Relaxed structures: Fm-3m YP(100) on Pnma IrGe(001)

6 cells of YP(100) on 5 of IrGe(001), with [01-3] along [120]; the film is strained by +3.4% and −1.0% in the plane and −0.1% along its normal. The learned potential PET-MAD placed the film on the substrate, for up to three pairs of terminations. DFT then relaxed up to 6 Å on each side of the interface, with the rest of the substrate held and the rest of the film rigid, and the same atoms of each slab alone.

The interface (40 Ge, 40 Ir, 30 P and 30 Y atoms), relaxed in r2SCAN+rVV10:
140
Lattice="-7.1016 5.5598 0 -3.5508 -11.1195 0 0 0 38.4" pbc="T T F"
Ge -9.763 -3.895 6.94
Ge -6.212 -3.895 6.94
Ge -2.662 -3.895 6.94
Ge -6.212 1.665 6.94
Ge -2.662 1.665 6.94
Ir -7.991 -5.538 7.646
Ir -4.441 -5.538 7.646
Ir -7.991 0.021 7.646
Ir -4.441 0.021 7.646
Ir -0.89 0.022 7.646
Ir -4.438 -8.296 8.082
Ir -7.989 -2.737 8.082
Ir -4.438 -2.736 8.082
Ir -0.887 -2.736 8.082
Ir -4.438 2.823 8.082
Ge -6.214 -6.641 8.907
Ge -2.663 -6.641 8.907
Ge -6.214 -1.081 8.907
Ge -2.663 -1.081 8.907
Ge -6.214 4.479 8.907
Ge -4.439 -10.025 9.88
Ge -7.99 -4.465 9.88
Ge -4.439 -4.465 9.88
Ge -7.99 1.095 9.88
Ge -4.439 1.095 9.88
Ir -6.216 -8.337 10.691
Ir -2.665 -8.337 10.691
Ir -6.216 -2.777 10.691
Ir -2.665 -2.777 10.691
Ir -6.216 2.783 10.691
Ir -9.765 -5.554 11.209
Ir -6.215 -5.554 11.209
Ir -2.664 -5.554 11.209
Ir -6.215 0.006 11.209
Ir -2.664 0.006 11.209
Ge -7.989 -7.277 12.041
Ge -4.439 -7.277 12.041
Ge -7.989 -1.718 12.041
Ge -4.439 -1.718 12.041
Ge -0.888 -1.718 12.041
Ge -9.765 -3.842 13.014
Ge -6.214 -3.842 13.014
Ge -2.663 -3.842 13.014
Ge -6.214 1.718 13.014
Ge -2.663 1.718 13.014
Ir -4.453 -0.002 13.825
Ir -0.833 0.017 13.839
Ir -7.997 -5.59 13.945
Ir -4.455 -5.561 13.871
Ir -8 0.003 13.86
Ir -7.987 -2.837 14.325
Ir -4.441 -2.759 14.313
Ir -7.978 2.763 14.328
Ir -4.465 -8.361 14.379
Ir -4.452 2.772 14.352
Ge -2.656 -6.776 15.029
Ge -6.239 -1.108 15.12
Ge -2.62 -0.975 15.115
Ge -6.196 -6.688 15.227
Ge -6.268 4.441 15.207
Ge -4.658 -4.341 16.114
Ge -4.464 1.108 16.123
Ge -7.86 0.992 16.188
Ge -4.504 -9.951 16.261
Ge -7.977 -4.676 16.263
Ir -2.535 -2.849 16.66
Ir -9.523 -2.887 16.892
Ir -6.525 -2.822 16.909
Ir -6.242 2.767 17.012
Ir -6.348 -8.322 17.059
Ir -2.859 -5.554 17.192
Ge -4.449 -1.887 17.53
Ir -10.046 -5.562 17.706
Ir -5.973 0.013 17.681
Ir -2.82 0.027 17.723
Ir -5.979 -5.573 17.772
Ge -8.042 -1.226 17.942
Ge -4.287 -7.473 18.045
Ge -8.063 -6.92 18.04
Ge -1.058 -1.8 18.182
Y -8.013 -3.648 19.799
P -3.47 1.055 19.916
P -5.405 -4.497 19.982
P -7.06 -0.635 20.031
Y -6.144 2.071 20.013
Y -2.735 -5.266 20.064
P -8.933 -6.255 20.178
P -3.563 -8.06 20.258
Y -6.202 -7.264 20.311
P -1.683 -2.578 20.31
Y -4.387 -1.632 20.286
Y -0.873 0.332 20.275
P -2.667 -5.309 22.926
Y -5.367 -4.423 22.899
P -7.996 -3.467 22.864
Y -7.124 -0.709 22.948
Y -3.553 1.14 22.949
P -6.178 2.057 22.926
Y -3.532 -8.088 23.008
P -6.236 -7.204 23.024
Y -8.871 -6.259 22.997
Y -1.736 -2.559 23.02
P -4.449 -1.645 22.978
P -0.874 0.245 23.012
P -3.552 -8.115 25.783
Y -6.215 -7.189 25.783
P -8.878 -6.262 25.783
Y -2.664 -5.335 25.783
P -5.328 -4.409 25.783
Y -7.991 -3.482 25.783
P -1.777 -2.555 25.783
Y -4.44 -1.629 25.783
P -7.103 -0.702 25.783
Y -0.889 0.225 25.783
P -3.552 1.151 25.783
Y -6.215 2.078 25.783
Y -3.55 -8.115 28.623
P -6.216 -7.189 28.594
Y -8.876 -6.261 28.623
P -2.665 -5.336 28.594
Y -5.325 -4.408 28.623
P -7.991 -3.482 28.594
Y -1.775 -2.555 28.623
P -4.44 -1.629 28.594
Y -7.101 -0.702 28.623
P -0.889 0.224 28.594
Y -3.55 1.152 28.623
P -6.215 2.077 28.594
Y -6.213 -7.189 31.338
Y -2.662 -5.336 31.338
Y -7.988 -3.483 31.338
Y -4.438 -1.629 31.338
Y -0.887 0.224 31.338
Y -6.213 2.077 31.338
P -3.548 -8.115 31.46
P -8.874 -6.262 31.46
P -5.323 -4.408 31.46
P -1.773 -2.555 31.46
P -7.099 -0.702 31.46
P -3.548 1.152 31.46

The strained slab of Fm-3m YP(100) alone (30 P and 30 Y atoms), relaxed in r2SCAN+rVV10:
60
Lattice="-7.1016 5.5598 0 -3.5508 -11.1195 0 0 0 25.6" pbc="T T F"
P -3.546 -8.125 7.119
P -8.872 -6.272 7.119
P -5.322 -4.418 7.119
P -1.771 -2.565 7.119
P -7.097 -0.712 7.119
P -3.546 1.142 7.119
Y -6.209 -7.198 7.242
Y -2.659 -5.345 7.242
Y -7.985 -3.492 7.242
Y -4.434 -1.639 7.242
Y -0.883 0.215 7.242
Y -6.209 2.068 7.242
Y -3.546 -8.125 9.966
P -6.21 -7.198 9.983
Y -8.873 -6.272 9.966
P -2.659 -5.345 9.983
Y -5.322 -4.418 9.966
P -7.985 -3.491 9.983
Y -1.771 -2.565 9.966
P -4.434 -1.638 9.983
Y -7.097 -0.712 9.966
P -0.883 0.215 9.983
Y -3.547 1.141 9.966
P -6.21 2.068 9.983
P -3.547 -8.124 12.801
Y -6.21 -7.197 12.801
P -8.873 -6.271 12.801
Y -2.659 -5.344 12.801
P -5.322 -4.418 12.801
Y -7.986 -3.491 12.801
P -1.772 -2.564 12.801
Y -4.435 -1.638 12.801
P -7.098 -0.711 12.801
Y -0.884 0.216 12.801
P -3.547 1.142 12.801
Y -6.21 2.069 12.801
Y -3.545 -8.124 15.641
P -6.21 -7.198 15.612
Y -8.871 -6.27 15.641
P -2.659 -5.345 15.612
Y -5.32 -4.417 15.641
P -7.986 -3.491 15.612
Y -1.77 -2.564 15.641
P -4.435 -1.638 15.612
Y -7.096 -0.711 15.641
P -0.884 0.215 15.612
Y -3.545 1.143 15.641
P -6.21 2.068 15.612
Y -6.208 -7.198 18.356
Y -2.657 -5.345 18.356
Y -7.983 -3.492 18.356
Y -4.432 -1.639 18.356
Y -0.882 0.215 18.356
Y -6.208 2.068 18.356
P -3.543 -8.124 18.478
P -8.869 -6.271 18.478
P -5.318 -4.417 18.478
P -1.767 -2.564 18.478
P -7.094 -0.711 18.478
P -3.543 1.142 18.478
